Relaxed surfaces of MgCeLu2N4 (Cmmm)

Miller indices refer to the conventional cell with roughly a = 9.5 Å, b = 6.7 Å, c = 3.3 Å. A slab's termination, or an adsorbate's site, needn't be the most stable one. Unless it was free, the lattice is the bulk crystal's, which may come from another functional.

A (100) slab (3 Ce, 6 Lu, 3 Mg and 12 N atoms), relaxed in r2SCAN with the first 8 atoms held:
24
Lattice="3.4023 0 0 0 6.6607 0 0 0 27.5125" pbc="T T F"
Ce 0 0 12.56
N 1.701 1.652 12.56
Mg 0 3.33 12.56
N 1.701 5.009 12.56
N 0 0 14.938
Lu 1.701 1.665 14.945
Lu 1.701 4.996 14.945
N 0 3.33 14.952
Ce 0 3.33 7.671
N 1.701 1.72 7.87
N 1.701 4.941 7.87
Mg 0 0 8.026
N 0 3.33 10.066
N 0 0 10.198
Lu 1.701 1.694 10.164
Lu 1.701 4.966 10.164
Mg 0 0 17.321
N 1.701 1.659 17.337
Ce 0 3.33 17.334
N 1.701 5.002 17.337
N 0 0 19.644
Lu 1.701 1.595 19.623
N 0 3.33 19.613
Lu 1.701 5.065 19.623

A (021) slab (5 Ce, 10 Lu, 5 Mg and 20 N atoms), relaxed in r2SCAN:
40
Lattice="6.7395 0 0 -0.0128 6.7395 0 0 0 25.1187" pbc="T T F"
Ce 6.654 6.667 7.655
N 1.577 1.58 7.849
N 4.986 1.563 7.899
Lu 6.701 3.241 7.894
N 1.554 4.989 7.899
N 5.02 5.03 7.862
Lu 3.228 6.707 7.894
Mg 3.187 3.193 8.042
N 6.607 6.62 10.078
Mg 1.54 1.543 10.186
Lu 4.978 1.552 10.182
N 6.632 3.247 10.161
N 3.261 3.267 10.223
Lu 1.543 4.981 10.182
Ce 4.945 4.955 10.161
N 3.234 6.638 10.161
N 4.911 4.92 12.544
N 1.528 1.531 12.574
N 4.919 1.529 12.559
Ce 3.219 3.226 12.559
Lu 6.589 3.226 12.559
N 1.52 4.922 12.559
Lu 3.213 6.595 12.559
Mg 6.583 6.595 12.559
Lu 4.896 1.47 14.937
N 3.178 3.184 14.896
Lu 1.461 4.899 14.937
Mg 4.899 4.908 14.933
Ce 1.494 1.496 14.958
N 6.547 3.205 14.957
N 3.192 6.553 14.957
N 6.558 6.571 15.041
Mg 3.252 3.258 17.076
N 4.885 1.463 17.22
Lu 6.478 3.21 17.224
N 1.453 4.888 17.22
Lu 3.198 6.484 17.224
N 1.419 1.422 17.256
N 4.862 4.871 17.27
Ce 6.512 6.524 17.464
